Relaxed structures from a DFT study of interstitial Pt inside the layer in free-standing monolayer 2H-WSe2

They can include metastable forms and reference structures, such as a clean host or a free molecule. Learned potentials proposed many of the starting structures, and made any amorphous part.

A slab (PtSe72W36, charge +1, net moment 3 μB), relaxed in r2SCAN+rVV10:
109
Lattice="19.7951 0 0 -9.8975 17.143 0 0 0 19" pbc="T T F"
Se -7.926 15.977 7.651
Se -0.057 2.214 7.761
Se 1.677 4.927 7.826
Se -1.673 4.991 7.807
Se -6.487 13.255 7.799
Se -4.731 16.129 7.756
Se 4.727 16.085 7.795
Se 3.351 1.928 7.857
Se 6.65 1.916 7.864
Se 9.922 1.914 7.89
Se 13.205 1.9 7.916
Se 4.975 4.794 7.866
Se 8.27 4.773 7.884
Se 11.561 4.763 7.904
Se 14.852 4.758 7.913
Se 6.612 7.628 7.875
Se 9.905 7.619 7.883
Se 13.196 7.617 7.89
Se -3.323 7.682 7.896
Se 0.007 7.703 7.889
Se 3.319 7.667 7.88
Se -4.935 10.468 7.875
Se -1.642 10.488 7.884
Se 1.636 10.486 7.882
Se 4.932 10.465 7.88
Se 8.236 10.466 7.868
Se 11.548 10.467 7.867
Se -3.238 13.3 7.869
Se 0 13.321 7.885
Se 3.232 13.282 7.889
Se 6.496 13.279 7.858
Se 9.865 13.335 7.852
Se 8.046 16.099 7.858
Se -1.591 16.184 7.877
Se 1.601 16.177 7.9
Se 16.546 1.837 7.996
Pt 1.059 0.52 9.151
W -8.139 14.175 9.434
W -6.292 17.011 9.443
W 4.997 2.878 9.514
W 8.274 2.866 9.548
W 1.674 3.099 9.503
W 6.615 5.731 9.543
W 3.32 5.766 9.539
W 8.253 8.575 9.545
W 11.55 8.576 9.548
W -6.581 11.425 9.528
W 6.575 11.408 9.544
W 9.89 11.426 9.519
W 8.125 14.196 9.524
W -4.884 14.28 9.506
W -3.24 17.13 9.529
W 9.895 0.01 9.566
W 18.416 0.752 9.552
W 11.556 2.856 9.571
W 14.841 2.857 9.585
W -1.65 3.28 9.571
W 9.908 5.724 9.556
W 13.206 5.724 9.569
W -3.312 5.795 9.57
W 0.01 5.811 9.553
W -1.655 8.614 9.564
W 1.665 8.61 9.558
W 4.967 8.58 9.551
W 14.826 8.598 9.561
W -3.289 11.419 9.551
W -0.004 11.432 9.563
W 3.276 11.4 9.561
W 4.85 14.239 9.561
W -1.627 14.281 9.552
W 1.617 14.266 9.569
W 6.218 16.86 9.569
W 3.234 17.11 9.578
Se -8.15 16.156 10.991
Se 3.329 1.886 11.103
Se 9.915 13.371 11.128
Se 16.56 1.845 11.17
Se 6.616 1.912 11.196
Se 9.9 1.918 11.235
Se 13.196 1.901 11.243
Se -0.01 2.157 11.205
Se 4.968 4.766 11.197
Se 8.257 4.772 11.215
Se 11.55 4.772 11.229
Se 14.85 4.772 11.238
Se 1.685 4.876 11.241
Se 3.325 7.649 11.22
Se 6.615 7.624 11.218
Se 9.901 7.631 11.217
Se 13.185 7.634 11.23
Se -3.325 7.691 11.238
Se 0.016 7.694 11.229
Se -4.957 10.497 11.222
Se -1.653 10.497 11.238
Se 1.639 10.481 11.241
Se 4.946 10.462 11.225
Se 8.256 10.483 11.204
Se 11.541 10.494 11.196
Se -6.554 13.334 11.183
Se -3.281 13.324 11.206
Se -0.017 13.324 11.241
Se 3.239 13.276 11.24
Se 6.53 13.282 11.229
Se -4.832 16.147 11.236
Se 8.095 16.095 11.224
Se -1.632 16.188 11.225
Se 1.589 16.174 11.245
Se -1.662 4.991 11.325
Se 4.738 16.075 11.349

A slab (PtSe72W36, charge +2), relaxed in HSE06:
109
Lattice="19.7233 0 0 -9.8616 17.0809 0 0 0 19" pbc="T T F"
Se 7.686 15.824 7.418
Se 16.461 1.976 7.938
Se 6.433 13.121 7.886
Se 9.942 13.267 7.938
Se 4.718 16.092 7.886
Se 13.103 1.916 7.97
Se 11.483 4.749 8.025
Se -1.622 4.841 8.039
Se 14.782 4.768 8.001
Se -3.29 7.615 8.028
Se 9.854 7.569 8.025
Se 13.142 7.587 8.009
Se -4.912 10.424 8.028
Se -1.638 10.441 8.038
Se 1.622 10.425 8.038
Se 4.889 10.385 8.004
Se 8.211 10.389 7.97
Se 11.52 10.417 8.001
Se 3.199 13.234 7.962
Se -6.48 13.255 8.039
Se -0.021 13.273 8.038
Se 1.577 16.122 8.004
Se 6.534 1.896 8.146
Se 9.827 1.905 8.058
Se 0.026 2.036 8.104
Se 4.909 4.71 8.146
Se 8.192 4.729 8.083
Se 1.664 4.904 8.054
Se -0.002 7.64 8.068
Se 3.297 7.608 8.084
Se 6.564 7.558 8.058
Se -3.246 13.258 8.068
Se -8.085 16.085 8.104
Se -4.782 16.069 8.054
Se -1.624 16.132 8.083
Se 3.181 1.836 8.345
Pt 9.288 16.75 8.95
W 8.097 14.219 9.404
W 6.501 16.984 9.404
W 13.097 0.01 9.628
W 14.775 2.83 9.615
W 6.557 11.337 9.629
W 9.839 11.38 9.616
W 4.863 14.195 9.565
W 9.881 0.002 9.721
W 11.505 2.85 9.685
W -1.663 2.977 9.706
W -3.299 5.718 9.685
W 9.859 5.692 9.709
W 13.14 5.696 9.676
W 8.221 8.538 9.685
W 11.503 8.531 9.676
W 14.776 8.531 9.687
W -1.66 8.569 9.714
W 1.645 8.571 9.736
W 4.943 8.556 9.721
W -6.559 11.364 9.685
W -3.27 11.358 9.714
W -0.002 11.386 9.711
W 3.275 11.384 9.676
W -8.115 14.152 9.706
W -1.616 14.22 9.736
W 1.635 14.224 9.676
W 8.219 2.842 9.761
W 6.571 5.696 9.761
W -0.001 5.778 9.761
W 3.296 5.76 9.795
W -4.859 14.19 9.761
W -3.225 17.055 9.795
W 4.94 2.852 9.854
W 1.607 3.273 9.893
W -6.224 16.835 9.893
W 1.348 0.778 9.999
Se 8.195 16.118 11.01
Se 16.447 1.804 11.201
Se 6.567 13.3 11.195
Se 9.786 13.34 11.202
Se 4.941 16.118 11.195
Se 13.17 1.887 11.315
Se 14.78 4.708 11.315
Se 13.134 7.582 11.35
Se 11.467 10.446 11.316
Se 4.94 10.473 11.349
Se 8.219 10.462 11.315
Se 3.303 13.294 11.316
Se 1.679 16.122 11.349
Se 9.902 1.903 11.388
Se 11.517 4.743 11.355
Se -1.695 4.828 11.391
Se 8.242 4.758 11.406
Se -3.317 7.602 11.361
Se 6.599 7.623 11.389
Se 9.867 7.601 11.355
Se -0.028 7.679 11.406
Se 3.316 7.684 11.419
Se -4.937 10.406 11.362
Se -1.638 10.441 11.389
Se 1.654 10.473 11.379
Se -6.528 13.198 11.391
Se -3.225 13.216 11.406
Se 0.035 13.277 11.379
Se -1.549 16.11 11.419
Se 3.254 1.878 11.507
Se 6.619 1.895 11.466
Se 4.951 4.784 11.466
Se -0.028 2.184 11.551
Se 1.656 5.023 11.582
Se -7.984 15.964 11.552
Se -4.683 16.002 11.582

A slab (PtSe72W36, charge +2, net moment 2 μB), relaxed in HSE06:
109
Lattice="19.7233 0 0 -9.8616 17.0809 0 0 0 19" pbc="T T F"
Se -1.637 4.941 7.742
Se 4.677 16 7.721
Se 6.627 1.909 7.835
Se 9.879 1.904 7.829
Se 13.145 1.883 7.838
Se 0.029 2.115 7.815
Se 11.52 4.746 7.839
Se 14.804 4.734 7.842
Se 4.973 4.773 7.836
Se 8.246 4.756 7.835
Se 1.695 4.892 7.787
Se -3.307 7.636 7.834
Se 3.317 7.631 7.832
Se 6.598 7.599 7.829
Se 9.875 7.594 7.834
Se 13.148 7.589 7.831
Se 0.012 7.658 7.834
Se -4.932 10.436 7.831
Se -1.648 10.442 7.825
Se 1.624 10.433 7.823
Se 4.917 10.418 7.829
Se 8.215 10.429 7.834
Se 11.504 10.437 7.84
Se 3.206 13.214 7.825
Se 6.474 13.218 7.817
Se -6.505 13.252 7.802
Se -3.258 13.258 7.836
Se -0.02 13.262 7.824
Se 7.986 16.017 7.817
Se -4.759 16.082 7.762
Se -1.608 16.12 7.826
Se 1.571 16.104 7.828
Se 16.493 1.823 7.914
Se 3.361 1.925 7.877
Se 9.843 13.293 7.86
Se -8.018 16.044 7.881
W 9.851 0.004 9.5
Pt 1.016 0.518 9.501
W 18.286 0.71 9.5
W 11.516 2.84 9.5
W 14.781 2.832 9.5
W 5.004 2.88 9.5
W 8.256 2.856 9.5
W 1.711 3.112 9.5
W -1.632 3.237 9.5
W -3.281 5.743 9.5
W 3.322 5.747 9.5
W 6.606 5.714 9.5
W 9.882 5.701 9.5
W 13.165 5.695 9.5
W 0.026 5.771 9.5
W 4.955 8.545 9.5
W 8.229 8.54 9.5
W 11.514 8.538 9.5
W -1.65 8.568 9.5
W 1.659 8.568 9.5
W 14.776 8.554 9.5
W 3.255 11.346 9.5
W -6.561 11.389 9.5
W -3.282 11.369 9.5
W -0.012 11.378 9.5
W 6.547 11.357 9.5
W 9.851 11.377 9.5
W -8.123 14.102 9.5
W 8.082 14.127 9.5
W -4.881 14.229 9.5
W -1.629 14.223 9.5
W 1.598 14.202 9.5
W 4.813 14.168 9.5
W 6.146 16.776 9.5
W -6.244 16.984 9.5
W 3.2 17.038 9.5
W -3.224 17.068 9.5
Se 16.492 1.823 11.086
Se 3.361 1.925 11.123
Se 9.843 13.293 11.14
Se -8.017 16.043 11.12
Se 6.627 1.908 11.165
Se 9.879 1.904 11.171
Se 13.145 1.883 11.162
Se 0.028 2.115 11.186
Se 11.52 4.746 11.161
Se 14.804 4.734 11.158
Se 4.973 4.774 11.165
Se 8.246 4.756 11.165
Se 1.695 4.892 11.213
Se -3.307 7.636 11.166
Se 3.317 7.631 11.169
Se 6.598 7.599 11.171
Se 9.875 7.594 11.166
Se 13.148 7.589 11.169
Se 0.012 7.658 11.166
Se -4.932 10.436 11.169
Se -1.648 10.441 11.175
Se 1.624 10.433 11.177
Se 4.917 10.418 11.171
Se 8.215 10.429 11.166
Se 11.504 10.437 11.16
Se 3.206 13.214 11.175
Se 6.474 13.218 11.183
Se -6.505 13.252 11.199
Se -3.258 13.258 11.164
Se -0.02 13.262 11.176
Se 7.985 16.017 11.184
Se -4.759 16.081 11.238
Se -1.608 16.12 11.174
Se 1.571 16.104 11.172
Se -1.637 4.941 11.258
Se 4.677 16 11.279

A slab (PtSe72W36, charge +1, net moment 1 μB), relaxed in HSE06:
109
Lattice="19.7233 0 0 -9.8616 17.0809 0 0 0 19" pbc="T T F"
Se 7.675 15.818 7.411
Se 6.429 13.118 7.893
Se 4.714 16.089 7.893
Se 13.105 1.918 7.984
Se 16.464 1.971 7.95
Se 11.482 4.748 8.038
Se 14.786 4.774 8.014
Se -1.626 4.864 8.041
Se -3.288 7.623 8.041
Se 9.854 7.569 8.038
Se 13.144 7.588 8.025
Se -4.903 10.421 8.041
Se 4.888 10.382 8.017
Se 8.213 10.39 7.984
Se 11.528 10.418 8.014
Se -6.462 13.239 8.042
Se 3.197 13.233 7.975
Se 9.939 13.272 7.95
Se 1.574 16.122 8.017
Se 9.823 1.903 8.071
Se 0.003 2.039 8.126
Se 8.187 4.726 8.096
Se 1.658 4.9 8.073
Se -0.001 7.645 8.083
Se 3.293 7.605 8.098
Se 6.56 7.555 8.07
Se -1.634 10.443 8.053
Se 1.623 10.426 8.052
Se -3.241 13.257 8.083
Se -0.02 13.273 8.052
Se -8.094 16.063 8.127
Se -4.789 16.065 8.073
Se -1.628 16.13 8.098
Se 6.525 1.892 8.158
Se 4.901 4.705 8.158
Se 3.166 1.827 8.358
Pt 9.28 16.745 8.93
W 8.091 14.214 9.407
W 6.494 16.98 9.407
W 13.096 0.007 9.638
W 14.78 2.834 9.625
W 6.554 11.337 9.638
W 9.845 11.382 9.625
W 4.864 14.195 9.573
W 9.878 0.001 9.733
W 11.501 2.849 9.696
W -1.673 3.015 9.715
W -3.297 5.733 9.699
W 9.857 5.69 9.72
W 13.14 5.694 9.688
W 8.218 8.535 9.695
W 11.502 8.531 9.688
W 14.781 8.534 9.701
W -1.658 8.573 9.729
W 4.94 8.553 9.733
W -6.545 11.358 9.699
W -3.266 11.357 9.73
W 0.002 11.388 9.726
W 3.275 11.383 9.689
W -8.088 14.124 9.716
W 1.634 14.225 9.689
W 8.213 2.839 9.771
W 6.565 5.692 9.771
W -0.004 5.786 9.775
W 3.291 5.757 9.808
W 1.645 8.574 9.75
W -4.853 14.184 9.775
W -1.614 14.218 9.751
W -3.23 17.052 9.808
W 4.929 2.846 9.863
W 1.594 3.257 9.904
W -6.244 16.832 9.904
W 1.318 0.761 10.012
Se 8.181 16.11 11.027
Se 16.449 1.79 11.197
Se 6.569 13.303 11.201
Se 9.775 13.349 11.197
Se 4.944 16.118 11.202
Se 13.174 1.889 11.321
Se 14.783 4.709 11.325
Se 11.47 10.447 11.325
Se 8.223 10.463 11.321
Se 3.306 13.296 11.325
Se 9.898 1.902 11.398
Se 11.515 4.742 11.364
Se -1.699 4.847 11.415
Se 8.238 4.756 11.414
Se -3.316 7.609 11.377
Se 6.597 7.62 11.398
Se 9.865 7.601 11.364
Se 13.134 7.582 11.359
Se -0.026 7.683 11.421
Se 3.314 7.681 11.431
Se -4.93 10.404 11.378
Se -1.633 10.444 11.404
Se 1.657 10.474 11.393
Se 4.942 10.472 11.359
Se -6.514 13.186 11.415
Se -3.221 13.216 11.421
Se 0.039 13.278 11.393
Se -1.553 16.11 11.432
Se 1.679 16.124 11.359
Se 3.245 1.873 11.514
Se 6.61 1.892 11.475
Se 4.945 4.778 11.475
Se -0.052 2.178 11.554
Se 1.649 5.016 11.588
Se -8.002 15.946 11.554
Se -4.693 16 11.589

A slab (PtSe72W36, charge +1, net moment 1 μB), relaxed in HSE06:
109
Lattice="19.7233 0 0 -9.8616 17.0809 0 0 0 19" pbc="T T F"
Se -1.632 4.929 7.745
Se 4.659 15.997 7.723
Se 6.636 1.911 7.837
Se 9.88 1.907 7.831
Se 13.143 1.884 7.839
Se 0.037 2.089 7.82
Se 14.807 4.734 7.844
Se 4.979 4.782 7.838
Se 8.249 4.763 7.835
Se 11.522 4.751 7.841
Se 1.701 4.876 7.797
Se -3.304 7.633 7.836
Se 0.015 7.648 7.835
Se 3.317 7.632 7.829
Se 6.601 7.608 7.832
Se 9.876 7.604 7.836
Se 13.15 7.596 7.833
Se -4.93 10.44 7.831
Se -1.648 10.438 7.827
Se 1.622 10.429 7.824
Se 4.915 10.421 7.829
Se 8.216 10.445 7.837
Se 11.504 10.451 7.842
Se 3.198 13.21 7.823
Se 6.468 13.226 7.824
Se -6.505 13.263 7.815
Se -3.256 13.261 7.835
Se -0.023 13.258 7.824
Se 7.954 16.018 7.81
Se -4.758 16.095 7.779
Se -1.606 16.117 7.823
Se 1.564 16.102 7.829
Se 16.487 1.819 7.916
Se 3.389 1.944 7.867
Se 9.846 13.315 7.858
Se -8.006 16.056 7.872
W 9.848 0.002 9.5
Pt 1.003 0.498 9.501
W 18.28 0.695 9.501
W 11.517 2.844 9.5
W 14.779 2.83 9.5
W 5.014 2.887 9.501
W 8.261 2.864 9.5
W 1.742 3.081 9.501
W -1.627 3.221 9.5
W -3.277 5.74 9.5
W 6.613 5.723 9.5
W 9.883 5.709 9.5
W 13.168 5.699 9.5
W 0.028 5.764 9.5
W 3.324 5.756 9.5
W 4.952 8.549 9.5
W 11.515 8.549 9.5
W -1.646 8.564 9.5
W 1.661 8.564 9.5
W 8.233 8.553 9.5
W 14.78 8.557 9.5
W 3.252 11.345 9.5
W -6.557 11.393 9.5
W -3.28 11.372 9.5
W -0.014 11.374 9.5
W 6.541 11.361 9.5
W 9.852 11.4 9.5
W -8.133 14.136 9.5
W 8.087 14.141 9.5
W -4.867 14.234 9.5
W -1.628 14.223 9.5
W 1.593 14.197 9.5
W 4.791 14.169 9.5
W 6.133 16.773 9.5
W -6.267 17.019 9.501
W 3.188 17.037 9.5
W -3.205 17.066 9.5
Se 16.487 1.82 11.084
Se 3.39 1.944 11.135
Se 9.846 13.315 11.143
Se -8.005 16.056 11.13
Se 6.636 1.911 11.164
Se 9.88 1.906 11.169
Se 13.143 1.884 11.161
Se 0.036 2.09 11.181
Se 14.806 4.734 11.156
Se 4.98 4.783 11.163
Se 8.25 4.763 11.165
Se 11.522 4.751 11.159
Se 1.701 4.876 11.204
Se -3.304 7.633 11.164
Se 0.015 7.649 11.165
Se 3.317 7.632 11.171
Se 6.601 7.608 11.168
Se 9.876 7.604 11.164
Se 13.15 7.595 11.166
Se -4.93 10.44 11.168
Se -1.648 10.438 11.173
Se 1.622 10.429 11.176
Se 4.915 10.421 11.171
Se 8.216 10.445 11.164
Se 11.504 10.451 11.158
Se 3.198 13.21 11.177
Se 6.468 13.226 11.176
Se -6.504 13.262 11.186
Se -3.256 13.261 11.165
Se -0.023 13.258 11.176
Se 7.953 16.017 11.191
Se -4.758 16.095 11.222
Se -1.606 16.117 11.177
Se 1.564 16.102 11.171
Se -1.632 4.929 11.255
Se 4.659 15.997 11.277

A slab (PtSe72W36), relaxed in HSE06:
109
Lattice="19.7233 0 0 -9.8616 17.0809 0 0 0 19" pbc="T T F"
Se 16.253 2.618 7.49
Se 0.188 1.998 7.798
Se 8.411 15.688 7.777
Se -1.61 5.067 7.883
Se -8.061 16.022 7.928
Se 3.362 1.903 8.021
Se 13.087 1.887 7.999
Se 1.688 4.836 8.03
Se 14.711 4.968 8.018
Se 4.812 15.956 7.988
Pt 17.66 0.881 8.132
Se 6.598 1.9 8.1
Se 9.839 1.897 8.09
Se 4.953 4.765 8.116
Se 8.217 4.756 8.139
Se 11.478 4.775 8.113
Se 3.304 7.624 8.142
Se -3.305 7.729 8.092
Se 0.026 7.703 8.105
Se 13.119 7.658 8.143
Se -1.641 10.485 8.141
Se 9.903 13.143 8.112
Se -6.537 13.234 8.11
Se 3.248 13.21 8.135
Se 6.526 13.168 8.132
Se -3.273 13.281 8.13
Se -0.008 13.276 8.137
Se -4.876 16.108 8.079
Se -1.642 16.118 8.107
Se 1.606 16.095 8.094
Se 6.579 7.589 8.173
Se 9.855 7.596 8.176
Se 4.923 10.402 8.175
Se 8.213 10.392 8.181
Se 11.511 10.409 8.168
Se -4.932 10.467 8.151
Se 1.641 10.45 8.156
W -1.662 3.135 9.387
W 14.743 2.954 9.535
W -9.743 16.971 9.46
W 1.678 2.884 9.618
W 6.454 16.752 9.638
W 4.939 2.841 9.744
W 11.504 2.836 9.725
W -3.269 5.788 9.671
W 0.001 5.756 9.692
W 8.225 14.12 9.728
W -8.19 14.219 9.72
W -6.565 17.065 9.677
W 3.309 17.05 9.684
W 6.585 0.003 9.762
W 9.852 0.005 9.758
W 8.222 2.844 9.778
W 3.288 5.705 9.763
W 6.575 5.682 9.811
W 9.858 5.686 9.81
W 13.126 5.745 9.77
W 4.929 8.52 9.838
W 8.215 8.517 9.85
W 11.502 8.54 9.843
W -4.942 8.577 9.806
W -1.643 8.587 9.785
W 1.653 8.56 9.81
W 6.563 11.338 9.837
W 9.875 11.334 9.833
W -6.573 11.385 9.82
W -3.285 11.407 9.814
W -0.003 11.4 9.82
W 3.275 11.358 9.833
W -4.922 14.233 9.772
W -1.643 14.241 9.794
W 1.635 14.216 9.789
W 4.879 14.178 9.779
Se -0.114 1.895 11.041
Se 16.463 1.868 10.984
Se 8.272 16.111 11.23
Se 3.229 1.894 11.338
Se 13.238 1.916 11.296
Se -1.653 4.749 11.302
Se 14.831 4.73 11.317
Se -8.252 16.164 11.314
Se 6.563 1.895 11.427
Se 9.888 1.896 11.42
Se 1.606 4.707 11.35
Se 4.905 4.715 11.435
Se 11.527 4.709 11.429
Se -3.281 7.595 11.425
Se -0.008 7.582 11.429
Se -6.582 13.317 11.438
Se 6.574 13.275 11.445
Se 9.881 13.285 11.421
Se -4.956 16.158 11.398
Se -1.641 16.15 11.438
Se 1.668 16.163 11.392
Se 8.218 4.719 11.466
Se 3.27 7.56 11.474
Se 6.566 7.556 11.5
Se 9.866 7.561 11.501
Se 13.162 7.588 11.482
Se 1.626 10.432 11.493
Se 4.918 10.411 11.507
Se 8.22 10.415 11.51
Se 11.521 10.433 11.507
Se -4.925 10.457 11.484
Se -1.647 10.452 11.478
Se -3.293 13.313 11.462
Se -0.005 13.307 11.47
Se 3.262 13.267 11.475
Se 4.869 16.095 11.451

A slab (PtSe72W36, charge -1, net moment 1 μB), relaxed in r2SCAN+rVV10:
109
Lattice="19.7951 0 0 -9.8975 17.143 0 0 0 19" pbc="T T F"
Se 16.304 2.454 7.537
Se 8.684 15.722 7.503
Se 0.157 2.005 7.736
Se -1.641 4.991 7.836
Se -8 16.072 7.812
Se 3.386 1.902 7.942
Se 1.689 4.831 7.941
Se 6.632 1.902 8.047
Se 13.11 1.876 8.037
Se 4.975 4.775 8.03
Se 14.762 4.889 8.004
Se 3.314 7.645 8.032
Se -3.317 7.701 8.019
Se 0.015 7.695 8.008
Se 1.642 10.492 8.048
Se 4.938 10.463 8.042
Se 10.008 13.177 7.967
Se -6.513 13.264 8.014
Se 6.546 13.291 7.987
Se -4.858 16.161 8.013
Se 4.778 16.151 7.966
Pt 17.761 0.684 8.128
Se 9.876 1.903 8.077
Se 8.251 4.765 8.078
Se 11.519 4.773 8.074
Se 6.607 7.617 8.064
Se 9.899 7.614 8.088
Se 13.179 7.651 8.069
Se 8.252 10.444 8.052
Se 11.577 10.431 8.063
Se -4.931 10.476 8.065
Se -1.645 10.503 8.055
Se -3.264 13.319 8.058
Se -0.007 13.332 8.072
Se 3.255 13.315 8.055
Se -1.641 16.177 8.067
Se 1.588 16.18 8.077
W -9.695 17.002 9.333
W -1.682 3.065 9.371
W 1.69 2.876 9.538
W 8.3 14.194 9.532
W 14.809 2.909 9.583
W -0.003 5.747 9.609
W -3.284 5.769 9.626
W -8.177 14.266 9.607
W -6.559 17.117 9.606
W 9.863 0 9.749
W 4.957 2.852 9.675
W 8.24 2.86 9.74
W 11.52 2.863 9.73
W 3.299 5.725 9.669
W 6.593 5.716 9.727
W 13.163 5.758 9.73
W -4.951 8.585 9.731
W -1.647 8.593 9.698
W 1.659 8.586 9.701
W 4.95 8.571 9.717
W 8.244 8.567 9.738
W -6.579 11.41 9.727
W -3.288 11.43 9.735
W 0 11.429 9.733
W 3.292 11.411 9.715
W 6.589 11.421 9.69
W 9.926 11.385 9.708
W -4.919 14.27 9.701
W -1.648 14.28 9.743
W 1.623 14.279 9.742
W 4.915 14.295 9.682
W -3.284 17.141 9.717
W 3.248 17.094 9.739
W 6.236 17.108 9.707
W 9.889 5.716 9.752
W 11.551 8.571 9.755
Se -0.078 1.842 10.973
Se 8.252 16.215 11.006
Se 16.511 1.972 11.15
Se -1.642 4.746 11.246
Se -8.26 16.198 11.232
Se 3.246 1.894 11.269
Se 13.224 1.924 11.338
Se 1.619 4.717 11.267
Se 14.867 4.764 11.301
Se 0.005 7.595 11.334
Se 6.648 13.373 11.288
Se 9.915 13.361 11.278
Se -4.97 16.197 11.343
Se 6.568 1.906 11.381
Se 9.887 1.911 11.41
Se 4.917 4.748 11.354
Se 8.228 4.763 11.407
Se 11.547 4.762 11.406
Se -3.284 7.606 11.357
Se 3.291 7.603 11.365
Se 6.585 7.618 11.396
Se 9.888 7.623 11.416
Se 13.207 7.629 11.417
Se -4.936 10.478 11.404
Se -1.642 10.464 11.395
Se 1.653 10.464 11.388
Se 4.956 10.481 11.377
Se 8.241 10.493 11.377
Se 11.556 10.483 11.408
Se -6.599 13.345 11.35
Se -3.303 13.333 11.401
Se -0.005 13.321 11.412
Se 3.305 13.314 11.371
Se -1.674 16.186 11.411
Se 1.603 16.184 11.416
Se 4.831 16.107 11.497

A slab (PtSe72W36, charge -2, net moment 2 μB), relaxed in r2SCAN+rVV10:
109
Lattice="19.7951 0 0 -9.8975 17.143 0 0 0 19" pbc="T T F"
Se 8.094 16.101 7.482
Se 13.196 1.906 7.64
Se 14.857 4.749 7.644
Se 11.535 4.756 7.636
Se -3.287 7.625 7.622
Se 9.887 7.611 7.636
Se 13.193 7.616 7.62
Se -4.936 10.483 7.622
Se -1.64 10.481 7.633
Se 1.649 10.466 7.641
Se 4.937 10.458 7.637
Se 8.249 10.474 7.64
Se 11.542 10.491 7.643
Se -0.009 13.337 7.642
Se 3.282 13.323 7.623
Se 6.577 13.299 7.637
Se 1.628 16.19 7.638
Se 4.909 16.19 7.638
Se 9.874 1.904 7.667
Se 16.546 1.918 7.718
Se 8.218 4.744 7.686
Se -1.616 4.757 7.746
Se 0.014 7.607 7.685
Se 3.298 7.595 7.703
Se 6.586 7.599 7.667
Se -6.585 13.364 7.745
Se -3.302 13.35 7.685
Se 9.934 13.369 7.717
Se -1.67 16.201 7.703
Se 6.547 1.896 7.773
Se 1.658 4.75 7.793
Se 4.916 4.722 7.773
Se -4.955 16.203 7.794
Se 0.041 1.93 7.969
Se -8.204 16.212 7.967
Se 3.217 1.857 8.073
W 13.165 -0.001 9.303
W 14.83 2.848 9.322
W 11.546 2.856 9.308
W 9.896 5.713 9.31
W 13.193 5.713 9.289
W -3.322 5.759 9.313
W -4.944 8.574 9.28
W -1.655 8.591 9.308
W 1.65 8.598 9.34
W 4.954 8.587 9.331
W 8.247 8.571 9.307
W 11.545 8.568 9.289
W -6.571 11.386 9.313
W -3.285 11.414 9.308
W 0.006 11.432 9.303
W 3.293 11.429 9.3
W 6.582 11.402 9.302
W 9.882 11.418 9.321
W -1.626 14.272 9.34
W 1.648 14.28 9.3
W 4.919 14.268 9.289
W 8.183 14.299 9.31
W 9.564 16.947 9.284
W 0.017 17.139 9.331
W 6.579 17.081 9.311
W 8.26 2.851 9.368
W 6.599 5.727 9.368
W 0.023 5.775 9.422
W 3.292 5.756 9.435
W -4.885 14.274 9.422
W -3.266 17.116 9.436
W 4.994 2.883 9.502
W 18.108 2.917 9.473
W 11.58 14.224 9.472
W 1.636 3.099 9.687
W -6.396 17.01 9.687
Pt 1.282 0.74 10.911
Se 13.198 7.619 10.944
Se 9.934 1.902 10.999
Se 13.182 1.899 10.976
Se 16.429 1.862 11.015
Se 8.275 4.777 11.007
Se 11.555 4.768 10.964
Se 14.826 4.77 10.966
Se -1.727 4.897 11.044
Se 9.906 7.622 10.963
Se -3.319 7.655 10.969
Se -0.02 7.711 11.021
Se 3.315 7.705 11.03
Se 6.615 7.651 10.998
Se -4.927 10.44 10.969
Se -1.639 10.482 10.972
Se 1.652 10.507 10.982
Se 4.94 10.493 10.981
Se 8.236 10.466 10.975
Se 11.545 10.454 10.966
Se -6.52 13.197 11.044
Se -3.23 13.269 11.021
Se 0.028 13.32 10.982
Se 3.292 13.329 10.964
Se 6.557 13.306 10.961
Se 9.827 13.296 11.014
Se -1.567 16.161 11.03
Se 1.66 16.174 10.981
Se 4.906 16.168 10.961
Se 6.685 1.903 11.1
Se 4.991 4.837 11.1
Se 8.112 16.111 11.084
Se 1.66 5.015 11.226
Se -4.724 16.072 11.226
Se 3.469 2.002 11.297
Se -0.189 2.463 11.518
Se -7.859 15.747 11.517
